Relaxed structures from a DFT study of an O vacancy in a stack of amorphous Al2O3 between Ru(0001) electrodes

They can include metastable forms and reference structures, such as a clean host or a free molecule. Learned potentials proposed many of the starting structures, and made any amorphous part.

A periodic cell (Al56O83Ru75), relaxed in r2SCAN:
214
Lattice="9.7515 0 0 0.3751 9.7442 0 0.039 -0.5959 27.3026" pbc="T T T"
Ru 3.339 0.391 0.023
Ru 8.574 1.684 0.007
Ru 1.435 2.341 0.036
Ru 4.012 2.938 0.012
Ru 9.353 4.245 0.008
Ru 2.149 4.973 0.049
Ru 0.338 6.821 0.018
Ru 2.948 7.539 -0.001
Ru 5.517 8.195 0.033
Ru 5.959 1.012 0.051
Ru 8.182 3.188 2.042
Ru 6.324 5.147 2.024
Ru 7.072 7.738 2.042
Ru 2.556 9.046 2.049
Ru 7.452 0.587 2.068
Ru 0.309 1.227 2.054
Ru 2.941 1.901 2.112
Ru 5.555 2.561 2.076
Ru 1.036 3.828 2.131
Ru 3.689 4.478 2.087
Ru 8.947 5.792 2.078
Ru 1.81 6.454 2.078
Ru 4.427 7.07 2.067
Ru 9.698 8.379 2.06
Ru 5.188 9.68 2.065
Ru 3.307 0.378 4.212
Ru 5.947 1.038 4.214
Ru 8.572 1.68 4.207
Ru 1.446 2.313 4.242
Ru 4.071 2.977 4.218
Ru 6.693 3.629 4.2
Ru 9.302 4.276 4.222
Ru 2.192 4.922 4.221
Ru 4.827 5.579 4.205
Ru 7.436 6.226 4.216
Ru 0.297 6.878 4.215
Ru 2.945 7.541 4.197
Ru 5.568 8.17 4.206
Ru 8.2 8.825 4.208
Ru 1.065 9.472 4.225
Ru 4.805 -0.057 6.315
Ru 5.586 2.538 6.343
Ru 6.313 5.131 6.334
Ru 1.798 6.452 6.326
Ru 7.433 0.606 6.355
Ru 0.303 1.241 6.382
Ru 2.938 1.884 6.398
Ru 8.198 3.191 6.378
Ru 1.047 3.839 6.382
Ru 3.688 4.498 6.353
Ru 8.945 5.784 6.363
Ru 4.436 7.077 6.361
Ru 7.056 7.725 6.381
Ru 9.692 8.382 6.372
Ru 2.554 9.047 6.379
Ru 3.312 0.355 8.443
Ru 5.885 0.987 8.402
Ru 8.571 1.617 8.438
Ru 4.068 3.004 8.394
Ru 6.661 3.622 8.4
Ru 2.214 4.949 8.415
Ru 4.812 5.606 8.403
Ru 7.451 6.231 8.424
Ru 0.308 6.869 8.441
Ru 2.9 7.48 8.401
Ru 5.533 8.177 8.431
Ru 8.209 8.798 8.403
Ru 1.094 9.457 8.416
Ru 1.462 2.31 8.456
Ru 9.332 4.308 8.459
O 4.77 -0.063 9.935
O 6.26 3.411 10.292
O 8.649 1.127 10.485
Al 2.689 4.014 10.668
Al 7.829 7.208 10.804
O 1.568 2.51 11.047
Al 9.537 2.489 11.113
O 8.931 4.187 11.108
O 7.289 8.799 11.339
Al 7.111 4.433 11.376
O 6.589 6.125 11.642
Al 5.256 -0.065 11.66
O 3.991 3.64 11.894
Al 7.884 0.481 11.974
O 1.87 5.047 11.957
O 9.089 6.773 12.145
Al 9.905 5.212 12.212
O 3.93 1.057 12.448
O 6.322 1.214 12.351
Al 2.349 1.807 12.467
O 9.126 1.956 12.784
Al 5.328 2.66 12.765
O 4.937 8.451 12.776
O 6.893 3.648 12.93
Al 5.694 6.846 13.013
O 1.622 0.364 13.196
Al 3.107 4.576 13.247
O 9.01 9.244 13.293
O 4.281 5.944 13.476
Al 3.295 -0.289 13.681
Al 8.75 7.579 13.733
O 2.361 2.934 13.796
O 9.468 4.5 13.799
Al 9.742 0.673 14.023
Al 8.172 3.21 14.167
O 7.048 7.208 14.22
O 4.849 3.188 14.428
O 2.338 5.251 14.753
O 10.002 7.007 14.888
O 3.275 8.176 14.941
O 8.539 1.638 15.106
Al 0.628 5.228 15.143
O 3.687 0.738 15.188
Al 3.632 6.403 15.197
Al 3.333 2.507 15.256
O 0.564 -0.134 15.554
O 7.352 4.023 15.603
O 5.272 5.952 15.827
Al 5.561 4.143 15.891
Al 6.646 7.311 16.004
Al 1.214 7.918 16.102
O 1.877 2.329 16.427
O 7.952 8.661 16.416
Al 3.85 9.204 16.375
Al 7.74 0.712 16.47
O 3.966 3.563 16.633
O 9.783 4.77 16.644
O 6.233 1.431 16.849
O 2.576 6.814 16.756
Al 0.89 0.99 16.871
O 5.307 8.357 16.878
Al 8.132 4.598 17.159
O 7.522 6.36 17.34
O 2.139 -0.175 17.597
O 0.463 8.021 17.717
O 9.086 1.198 17.753
Al 2.682 3.098 17.826
O 6.192 4 17.817
Al 8.518 7.687 18.107
Al 5.638 2.289 18.18
Al 2.988 6.263 18.352
Al 5.651 7.886 18.548
O 4.732 6.361 18.607
O 3.908 1.975 18.667
O 8.64 3.958 18.843
O 2.55 4.649 18.824
O 1.254 2.569 19.016
O 7.229 8.589 19.013
Al 1.542 8.749 18.977
Al 9.228 2.273 19.215
Al 5.64 4.999 19.173
O 6.623 1.673 19.619
O 2.558 7.435 19.579
O 9.046 6.812 19.755
O 4.915 8.901 19.754
O 10.059 9.175 20.143
Al 1.66 3.895 20.157
Al 8.526 5.153 20.242
O 6.756 5.877 20.189
Al 6.129 0.012 20.273
Al 3.419 1.485 20.288
O 5.033 3.838 20.277
O 2.26 0.158 20.505
Al 3.586 8.232 20.835
Al 6.268 2.879 20.942
O 9.42 1.834 21.037
Al 8.911 8.074 21.052
O 2.687 2.891 21.174
O 7.779 3.819 21.2
O 0.527 4.792 21.169
O 4.82 1.014 21.302
Al 0.719 0.38 21.549
O 7.268 -0.44 21.567
O 4.897 7.306 21.847
Al 6.331 6.234 21.87
O 8.021 6.758 22.293
O 2.577 8.02 22.32
Al 8.445 2.639 22.366
O 6.493 2.375 22.613
O 9.888 8.791 22.57
Al 2.607 2.746 22.911
O 1.628 1.277 23.024
Al 0.58 4.947 22.978
Al 4.998 0.933 23.074
O 5.984 5.062 23.141
Al 7.94 -0.151 23.321
Al 4.099 7.722 23.434
O 4.188 2.444 23.587
O 9.144 3.796 23.568
O 2.112 4.279 23.597
Al 1.404 7.7 23.636
O 3.754 -0.238 23.721
O 8.659 1.413 23.7
Al 5.649 3.447 23.876
O 6.274 0.198 23.955
Al 8.621 6.685 24.004
Al 2.243 0.376 24.446
O 2.904 6.737 24.378
O 5.577 7.415 24.451
O 8.288 8.298 24.626
Al 5.989 5.772 24.873
O 1.482 8.905 24.947
Al 8.566 2.716 24.996
O 6.815 3.074 25.143
O 4.644 4.618 25.102
Al 2.891 5.101 25.059
O 7.712 5.735 25.142
Al 6.575 8.718 25.195
O 2.797 1.318 25.815
Ru 1.106 8.842 27.215
Ru 6.723 3.012 27.261
Ru 4.818 4.935 27.293
Ru 7.543 5.661 27.277
Ru 8.259 8.264 27.283

A periodic cell (Al56O83Ru75), relaxed in HSE06:
214
Lattice="9.7515 0 0 0.3751 9.7442 0 0.039 -0.5959 27.3026" pbc="T T T"
Ru 9.36 4.227 0.046
Ru 4.781 5.498 0.024
Ru 7.536 6.249 0.014
Ru 2.968 7.533 0.031
Ru 8.236 8.86 0.014
Ru 3.348 0.397 0.065
Ru 5.988 0.999 0.095
Ru 8.573 1.681 0.052
Ru 1.476 2.324 0.089
Ru 4.013 2.919 0.057
Ru 2.166 4.979 0.095
Ru 0.353 6.79 0.057
Ru 5.513 8.215 0.057
Ru 6.34 5.143 2.035
Ru 7.47 0.578 2.082
Ru 0.324 1.221 2.072
Ru 2.964 1.895 2.137
Ru 5.574 2.559 2.09
Ru 8.202 3.182 2.057
Ru 1.051 3.823 2.148
Ru 3.709 4.47 2.102
Ru 8.968 5.781 2.092
Ru 1.829 6.452 2.082
Ru 4.449 7.061 2.07
Ru 7.087 7.734 2.051
Ru 9.715 8.368 2.075
Ru 2.571 9.042 2.061
Ru 5.206 9.674 2.073
Ru 3.319 0.372 4.197
Ru 5.972 1.037 4.201
Ru 8.595 1.671 4.196
Ru 1.472 2.304 4.237
Ru 4.092 2.969 4.211
Ru 6.712 3.623 4.182
Ru 9.316 4.275 4.213
Ru 2.212 4.916 4.209
Ru 4.848 5.58 4.197
Ru 7.459 6.224 4.208
Ru 0.314 6.866 4.202
Ru 2.975 7.534 4.179
Ru 5.587 8.158 4.193
Ru 8.22 8.817 4.195
Ru 1.085 9.471 4.216
Ru 4.822 -0.061 6.271
Ru 7.45 0.601 6.322
Ru 5.614 2.531 6.312
Ru 8.22 3.181 6.342
Ru 3.705 4.492 6.322
Ru 6.339 5.12 6.297
Ru 8.967 5.778 6.329
Ru 1.819 6.439 6.292
Ru 4.456 7.072 6.336
Ru 9.719 8.371 6.335
Ru 2.573 9.04 6.344
Ru 0.32 1.239 6.35
Ru 2.956 1.877 6.374
Ru 1.069 3.833 6.352
Ru 7.073 7.712 6.35
Ru 5.881 0.959 8.338
Ru 4.11 3.002 8.334
Ru 6.672 3.632 8.335
Ru 4.839 5.587 8.338
Ru 2.93 7.469 8.331
Ru 8.236 8.794 8.332
Ru 3.357 0.334 8.366
Ru 8.596 1.599 8.392
Ru 1.463 2.306 8.404
Ru 9.357 4.318 8.399
Ru 2.235 4.931 8.361
Ru 7.483 6.23 8.368
Ru 0.321 6.852 8.367
Ru 5.544 8.202 8.362
Ru 1.094 9.455 8.35
O 4.772 -0.074 9.88
O 6.169 3.51 10.194
O 8.636 1.115 10.439
Al 2.631 4.021 10.641
Al 7.768 7.188 10.771
O 1.536 2.5 11.018
Al 9.505 2.476 11.087
O 8.887 4.171 11.076
Al 7.06 4.428 11.337
O 7.262 8.784 11.316
Al 5.229 -0.079 11.616
O 6.543 6.119 11.636
Al 7.858 0.474 11.933
O 3.925 3.616 11.881
O 1.819 5.038 11.942
O 9.041 6.76 12.12
Al 9.851 5.199 12.186
O 6.289 1.213 12.282
O 3.908 1.057 12.44
Al 2.334 1.829 12.455
O 4.898 8.45 12.746
O 9.083 1.941 12.754
Al 5.277 2.636 12.753
O 6.847 3.626 12.886
Al 5.655 6.848 13.006
O 1.598 0.383 13.184
Al 3.059 4.575 13.234
O 8.984 9.238 13.262
O 4.245 5.936 13.466
Al 3.266 -0.285 13.667
Al 8.709 7.575 13.702
O 2.333 2.936 13.803
O 9.423 4.49 13.774
Al 9.708 0.667 14.003
Al 8.127 3.201 14.139
O 7.008 7.221 14.215
O 4.824 3.172 14.421
O 2.294 5.262 14.74
O 9.959 7.006 14.869
O 3.246 8.169 14.924
O 8.509 1.631 15.086
Al 0.58 5.225 15.117
O 3.654 0.725 15.183
Al 3.6 6.398 15.185
Al 3.312 2.498 15.259
O 0.536 -0.138 15.547
O 7.316 4.017 15.578
O 5.239 5.95 15.818
Al 5.535 4.137 15.879
Al 6.613 7.314 16.006
Al 1.174 7.907 16.088
O 1.871 2.317 16.447
O 7.918 8.667 16.427
Al 3.807 9.185 16.363
Al 7.722 0.719 16.474
O 3.955 3.551 16.634
O 9.735 4.763 16.612
O 2.561 6.825 16.761
Al 0.871 0.983 16.867
O 6.229 1.45 16.872
O 5.267 8.357 16.887
Al 8.094 4.591 17.148
O 7.494 6.36 17.337
O 2.104 -0.189 17.601
O 0.428 7.997 17.708
O 9.08 1.208 17.754
Al 2.681 3.088 17.841
O 6.198 4.015 17.808
Al 8.481 7.683 18.104
Al 5.639 2.308 18.207
Al 2.999 6.265 18.356
O 4.74 6.365 18.627
Al 5.62 7.912 18.56
O 3.904 1.969 18.683
O 8.635 3.97 18.844
O 2.548 4.653 18.829
O 1.25 2.579 19.038
O 7.206 8.588 19.012
Al 1.514 8.704 18.952
Al 9.221 2.284 19.226
Al 5.667 5.007 19.181
O 6.653 1.667 19.622
O 2.577 7.45 19.585
O 9.033 6.824 19.772
O 4.922 8.909 19.803
O 5.062 3.804 20.236
Al 1.663 3.902 20.172
O 6.754 5.874 20.232
O 10.099 9.174 20.158
Al 6.15 0.013 20.282
Al 3.439 1.503 20.318
Al 8.524 5.153 20.253
O 2.306 0.175 20.607
Al 3.585 8.245 20.881
Al 6.268 2.849 20.959
O 9.428 1.837 21.055
Al 8.94 8.08 21.074
O 2.7 2.913 21.198
O 7.784 3.808 21.203
O 0.533 4.802 21.186
O 4.872 1.069 21.312
O 7.3 -0.434 21.565
Al 0.736 0.401 21.571
Al 6.351 6.253 21.91
O 4.93 7.337 21.916
O 8.04 6.773 22.332
Al 8.454 2.654 22.385
O 2.595 7.965 22.365
O 6.505 2.408 22.649
O 9.912 8.809 22.588
Al 2.616 2.767 22.936
Al 0.589 4.96 22.996
Al 5.004 0.953 23.091
O 1.633 1.307 23.073
O 5.995 5.095 23.194
Al 7.959 -0.139 23.328
Al 4.114 7.731 23.496
O 4.2 2.466 23.61
O 9.15 3.814 23.584
O 2.125 4.303 23.621
O 3.755 -0.219 23.728
O 8.658 1.431 23.723
Al 1.424 7.71 23.688
O 6.281 0.183 23.935
Al 5.664 3.466 23.914
Al 8.632 6.708 24.043
Al 2.255 0.395 24.487
O 2.919 6.757 24.466
O 5.564 7.438 24.588
O 8.308 8.324 24.657
Al 6.011 5.779 24.929
Al 8.573 2.742 25.016
O 1.498 8.921 24.988
Al 2.898 5.105 25.103
O 6.827 3.099 25.182
O 4.659 4.635 25.158
O 7.732 5.769 25.196
Al 6.608 8.767 25.232
O 2.83 1.301 25.874
Ru 6.751 3.017 27.292
Ru 1.126 8.849 27.267
